Relaxed crystal structures

LiCuZnGeS4 (I-4), relaxed in r2SCAN:
{"group": "I-4", "cell": {"a": 5.461, "c": 10.296}, "sites": [["Li", "2a", 0, 0, 0], ["Cu", "2c", 0, 0.5, 0.25], ["Zn", "2d", 0, 0.5, 0.75], ["Ge", "2b", 0, 0, 0.5], ["S", "8g", 0.2614, 0.2677, 0.1261]]}

SrCu2GeS4 (P3121), relaxed in r2SCAN:
{"group": "P3_121", "cell": {"a": 6.139, "c": 15.205}, "sites": [["Sr", "3b", 0.5541, 0, "5/6"], ["Ge", "3a", 0.7147, 0, "1/3"], ["Cu", "6c", 0.5761, 0.9249, 0.0784], ["S", "6c", 0.4905, 0.5275, 0.1147], ["S", "6c", 0.2323, 0.8977, 0.0023]]}

LiCuCdGeS4 (I-4), relaxed in r2SCAN:
{"group": "I-4", "cell": {"a": 5.607, "c": 10.519}, "sites": [["Li", "2a", 0, 0, 0], ["Cu", "2c", 0, 0.5, 0.25], ["Cd", "2d", 0, 0.5, 0.75], ["Ge", "2b", 0, 0, 0.5], ["S", "8g", 0.2492, 0.2859, 0.1198]]}

LiCuCdGeS4 (I-4), relaxed in HSEsol:
{"group": "I-4", "cell": {"a": 5.57, "c": 10.419}, "sites": [["Li", "2a", 0, 0, 0], ["Cu", "2c", 0, 0.5, 0.25], ["Cd", "2d", 0, 0.5, 0.75], ["Ge", "2b", 0, 0, 0.5], ["S", "8g", 0.2513, 0.2842, 0.1193]]}

LiCuZnGeO4 (Pc), relaxed in r2SCAN:
{"group": "Pn", "cell": {"a": 6.298, "b": 5.574, "c": 5.149, "beta": 89.76}, "sites": [["Li", "2a", 0, 0.8435, 0.995], ["Cu", "2a", 0.7176, 0.3433, 0.9967], ["Zn", "2a", 0.2531, 0.3322, 0.9973], ["Ge", "2a", 0.4985, 0.8268, 0.0031], ["O", "2a", 0.5069, 0.8312, 0.3446], ["O", "2a", -0.0139, 0.8799, 0.3747], ["O", "2a", 0.2336, 0.307, 0.3803], ["O", "2a", 0.7689, 0.3292, 0.4002]]}

LiCuCdGeS4 (Pc), relaxed in r2SCAN:
{"group": "Pn", "cell": {"a": 7.867, "b": 6.633, "c": 6.34, "beta": 89.89}, "sites": [["Li", "2a", 0, 0.844, 0.997], ["Cu", "2a", 0.7499, 0.3221, 0.0073], ["Cd", "2a", 0.2571, 0.3269, 1.0029], ["Ge", "2a", 0.5032, 0.8247, 0.0019], ["S", "2a", 0.4853, 0.819, 0.3537], ["S", "2a", 0.0216, 0.8593, 0.3819], ["S", "2a", 0.2369, 0.3444, 0.4049], ["S", "2a", 0.7677, 0.3121, 0.3673]]}

LiCuCdGeS4 (Pc), relaxed in r2SCAN:
{"group": "Pn", "cell": {"a": 7.753, "b": 6.658, "c": 6.354, "beta": 90.21}, "sites": [["Cd", "2a", 0, 0.8464, 0.997], ["Cu", "2a", 0.7526, 0.3245, 0.0009], ["Li", "2a", 0.2567, 0.3327, 0.9979], ["Ge", "2a", 0.5027, 0.8233, -0.0028], ["S", "2a", 0.4965, 0.7999, 0.3483], ["S", "2a", 0.0114, 0.8548, 0.3988], ["S", "2a", 0.2313, 0.348, 0.3795], ["S", "2a", 0.7719, 0.3299, 0.3606]]}

LiCuCdGeS4 (Pna21), relaxed in r2SCAN:
{"group": "Pna2_1", "cell": {"a": 13.376, "b": 7.726, "c": 6.379}, "sites": [["Ge", "4a", 0.3359, -0.0127, 0], ["Cd", "4a", 0.8258, 0.01, 1.0043], ["Li", "4a", 0.5807, 0.2544, -0.0002], ["Cu", "4a", 0.5861, 0.7644, 0.003], ["S", "4a", 0.346, -0.0044, 0.3481], ["S", "4a", 0.826, 0.0197, 0.4028], ["S", "4a", 0.5781, 0.2435, 0.3829], ["S", "4a", 0.5886, 0.7804, 0.3616]]}
